Relaxed structures: Pt(111) on Y2Si2O7(110) (thortveitite structure)

The metal film is strained to fit the substrate, and the learned potential PET-MAD placed it. DFT then relaxed the substrate's upper half and the film's two nearest planes, with the rest of the film rigid.

The interface (42 O, 48 Pt, 12 Si and 12 Y atoms), relaxed in r2SCAN+rVV10:
114
Lattice="-0.6993 5.6046 0 -14.1508 0 0 0 0 29.8089" pbc="T T F"
O -13.883 0.73 5.5
O -9.166 0.73 5.5
O -4.449 0.73 5.5
O -12.357 3.027 5.726
O -7.64 3.027 5.726
O -2.923 3.027 5.726
Y -11.384 4.925 6.073
Y -6.667 4.925 6.073
Y -1.95 4.925 6.073
Si -13.034 1.747 6.428
Si -8.317 1.747 6.428
Si -3.6 1.747 6.428
O -11.913 0.748 7.148
O -7.196 0.748 7.148
O -2.479 0.748 7.148
O -13.953 2.3 7.691
O -9.236 2.3 7.691
O -4.519 2.3 7.691
O -10.73 4.511 8.093
O -6.013 4.511 8.093
O -1.296 4.511 8.093
Si -9.861 3.315 8.805
Si -5.144 3.315 8.805
Si -0.427 3.315 8.805
Y -11.519 0.303 9.303
Y -6.802 0.303 9.303
Y -2.085 0.303 9.303
O -10.81 2.366 9.723
O -6.093 2.366 9.723
O -1.376 2.366 9.723
O -13.405 4.018 9.692
O -8.688 4.018 9.692
O -3.972 4.018 9.692
O -12.945 1.031 10.884
O -8.197 1.02 10.943
O -3.502 1.02 10.893
O -6.351 4.972 10.986
O -1.65 5.009 11.015
O -11.072 5.041 11.073
Y -12.252 3.124 11.367
Y -7.532 3.112 11.409
Y -2.809 3.109 11.373
Si -13.884 0.094 11.829
Si -4.447 0.063 11.811
Si -9.139 0.092 11.902
O -13.719 4.542 12.583
O -4.279 4.52 12.583
O -8.962 4.533 12.651
O -5.141 1.111 12.854
O -0.374 1.156 12.895
O -9.736 1.176 12.992
O -11.687 2.902 13.5
O -2.23 2.873 13.538
O -6.898 2.854 13.615
Si -5.888 1.688 14.182
Si -10.68 1.803 14.178
Si -1.204 1.759 14.163
Y -3.602 4.202 14.677
Y -13.009 4.262 14.668
Y -8.25 4.158 14.775
O -1.977 0.57 14.931
O -11.507 0.651 14.915
O -6.659 0.509 14.965
O -4.724 2.329 15.099
O -14.291 2.526 15.109
O -9.735 2.652 15.178
Pt -2.13 0.733 17.218
Pt -4.587 1.921 17.228
Pt -6.695 0.247 17.268
Pt -11.76 1.241 17.312
Pt -14.213 2.424 17.275
Pt -7.014 3.034 17.328
Pt -2.495 3.566 17.301
Pt -4.949 4.691 17.264
Pt -14.545 5.178 17.305
Pt -9.324 0.115 17.407
Pt -9.648 2.942 17.365
Pt -12.098 4.063 17.389
Pt -3.325 1.373 19.564
Pt -12.911 2.144 19.628
Pt -0.896 0.348 19.654
Pt -7.905 0.391 19.653
Pt -10.435 1.186 19.694
Pt -5.77 2.317 19.667
Pt -1.202 3.141 19.674
Pt -8.283 3.165 19.668
Pt -10.754 3.991 19.713
Pt -3.684 4.163 19.675
Pt -13.266 4.952 19.705
Pt -6.156 5.125 19.656
Pt -13.624 0.284 21.971
Pt -6.549 0.284 21.971
Pt -9.024 1.218 21.971
Pt -1.948 1.218 21.971
Pt -11.499 2.152 21.971
Pt -4.423 2.152 21.971
Pt -13.974 3.086 21.971
Pt -6.898 3.086 21.971
Pt -9.373 4.02 21.971
Pt -2.298 4.02 21.971
Pt -11.848 4.954 21.971
Pt -4.773 4.954 21.971
Pt -12.091 0.595 24.238
Pt -5.015 0.595 24.238
Pt -7.49 1.529 24.238
Pt -0.415 1.529 24.238
Pt -9.965 2.463 24.238
Pt -2.89 2.463 24.238
Pt -12.44 3.398 24.238
Pt -5.365 3.398 24.238
Pt -7.84 4.332 24.238
Pt -0.764 4.332 24.238
Pt -10.315 5.266 24.238
Pt -3.24 5.266 24.238

The strained film alone (48 Pt atoms), relaxed in r2SCAN+rVV10:
48
Lattice="-0.6993 5.6046 0 -14.1508 0 0 0 0 29.8089" pbc="T T F"
Pt -12.135 0.455 17.436
Pt -5.061 0.455 17.438
Pt -7.539 1.389 17.439
Pt -0.458 1.391 17.438
Pt -10.012 2.312 17.431
Pt -2.935 2.323 17.437
Pt -12.486 3.257 17.435
Pt -5.409 3.259 17.437
Pt -7.887 4.191 17.44
Pt -0.809 4.194 17.437
Pt -10.36 5.116 17.429
Pt -3.286 5.125 17.439
Pt -10.576 0.844 19.719
Pt -3.502 0.843 19.725
Pt -13.05 1.783 19.723
Pt -5.979 1.773 19.721
Pt -8.453 2.705 19.726
Pt -1.376 2.716 19.722
Pt -10.926 3.647 19.715
Pt -3.852 3.645 19.724
Pt -13.4 4.585 19.722
Pt -6.328 4.576 19.722
Pt -8.803 5.507 19.724
Pt -1.725 5.518 19.723
Pt -13.624 0.284 21.971
Pt -6.549 0.284 21.971
Pt -9.024 1.218 21.971
Pt -1.948 1.218 21.971
Pt -11.499 2.152 21.971
Pt -4.423 2.152 21.971
Pt -13.974 3.086 21.971
Pt -6.898 3.086 21.971
Pt -9.373 4.02 21.971
Pt -2.298 4.02 21.971
Pt -11.848 4.954 21.971
Pt -4.773 4.954 21.971
Pt -12.091 0.595 24.238
Pt -5.015 0.595 24.238
Pt -7.49 1.529 24.238
Pt -0.415 1.529 24.238
Pt -9.965 2.463 24.238
Pt -2.89 2.463 24.238
Pt -12.44 3.398 24.238
Pt -5.365 3.398 24.238
Pt -7.84 4.332 24.238
Pt -0.764 4.332 24.238
Pt -10.315 5.266 24.238
Pt -3.24 5.266 24.238

The substrate's slab alone (42 O, 12 Si and 12 Y atoms), relaxed in r2SCAN+rVV10:
66
Lattice="-0.6993 5.6046 0 -14.1508 0 0 0 0 29.8089" pbc="T T F"
O -13.883 0.73 5.5
O -9.166 0.73 5.5
O -4.449 0.73 5.5
O -12.357 3.027 5.726
O -7.64 3.027 5.726
O -2.923 3.027 5.726
Y -11.384 4.925 6.073
Y -6.667 4.925 6.073
Y -1.95 4.925 6.073
Si -13.034 1.747 6.428
Si -8.317 1.747 6.428
Si -3.6 1.747 6.428
O -11.913 0.748 7.148
O -7.196 0.748 7.148
O -2.479 0.748 7.148
O -13.953 2.3 7.691
O -9.236 2.3 7.691
O -4.519 2.3 7.691
O -10.73 4.511 8.093
O -6.013 4.511 8.093
O -1.296 4.511 8.093
Si -9.861 3.315 8.805
Si -5.144 3.315 8.805
Si -0.427 3.315 8.805
Y -11.519 0.303 9.303
Y -6.802 0.303 9.303
Y -2.085 0.303 9.303
O -10.81 2.366 9.723
O -6.093 2.366 9.723
O -1.376 2.366 9.723
O -13.405 4.018 9.692
O -8.688 4.018 9.692
O -3.972 4.018 9.692
O -12.956 1.028 10.86
O -8.239 1.028 10.86
O -3.522 1.028 10.86
O -11.101 5.043 11.071
O -6.384 5.043 11.07
O -1.667 5.043 11.071
Y -12.248 3.099 11.366
Y -7.531 3.099 11.366
Y -2.814 3.099 11.366
Si -13.88 0.13 11.861
Si -9.163 0.13 11.861
Si -4.446 0.13 11.861
O -13.703 4.55 12.581
O -8.986 4.55 12.581
O -4.269 4.55 12.581
O -9.701 1.224 12.953
O -4.984 1.223 12.953
O -0.267 1.224 12.953
O -11.791 2.7 13.512
O -7.074 2.7 13.512
O -2.357 2.7 13.512
Si -10.641 1.729 14.223
Si -5.925 1.729 14.223
Si -1.207 1.729 14.223
Y -13 4.149 14.583
Y -8.283 4.149 14.583
Y -3.566 4.149 14.583
O -11.289 0.424 14.91
O -6.572 0.424 14.91
O -1.855 0.424 14.91
O -9.815 2.751 15.164
O -5.098 2.751 15.164
O -0.381 2.751 15.164

The strained film alone (48 Pt atoms), relaxed in r2SCAN+rVV10:
48
Lattice="-0.6993 5.6046 0 -14.1508 0 0 0 0 29.8089" pbc="T T F"
Pt -8.533 0.404 17.186
Pt -1.458 0.404 17.186
Pt -11.008 1.338 17.186
Pt -3.933 1.338 17.186
Pt -13.483 2.272 17.186
Pt -6.408 2.272 17.186
Pt -8.883 3.206 17.186
Pt -1.807 3.206 17.186
Pt -11.358 4.14 17.186
Pt -4.282 4.14 17.186
Pt -13.833 5.074 17.186
Pt -6.757 5.074 17.186
Pt -14.057 0.765 19.462
Pt -6.982 0.765 19.462
Pt -9.457 1.699 19.462
Pt -2.381 1.699 19.462
Pt -11.932 2.633 19.462
Pt -4.856 2.633 19.462
Pt -14.407 3.567 19.462
Pt -7.331 3.567 19.462
Pt -9.806 4.501 19.462
Pt -2.731 4.501 19.462
Pt -12.281 5.435 19.462
Pt -5.206 5.435 19.462
Pt -10.041 0.167 21.711
Pt -2.966 0.167 21.711
Pt -12.516 1.101 21.711
Pt -5.441 1.101 21.711
Pt -7.916 2.035 21.711
Pt -0.841 2.035 21.711
Pt -10.391 2.97 21.711
Pt -3.316 2.97 21.711
Pt -12.866 3.904 21.711
Pt -5.791 3.904 21.711
Pt -8.266 4.838 21.711
Pt -1.19 4.838 21.711
Pt -8.508 0.479 23.978
Pt -1.433 0.479 23.978
Pt -10.983 1.413 23.978
Pt -3.908 1.413 23.978
Pt -13.458 2.347 23.978
Pt -6.383 2.347 23.978
Pt -8.858 3.281 23.978
Pt -1.782 3.281 23.978
Pt -11.333 4.215 23.978
Pt -4.257 4.215 23.978
Pt -13.808 5.149 23.978
Pt -6.732 5.149 23.978
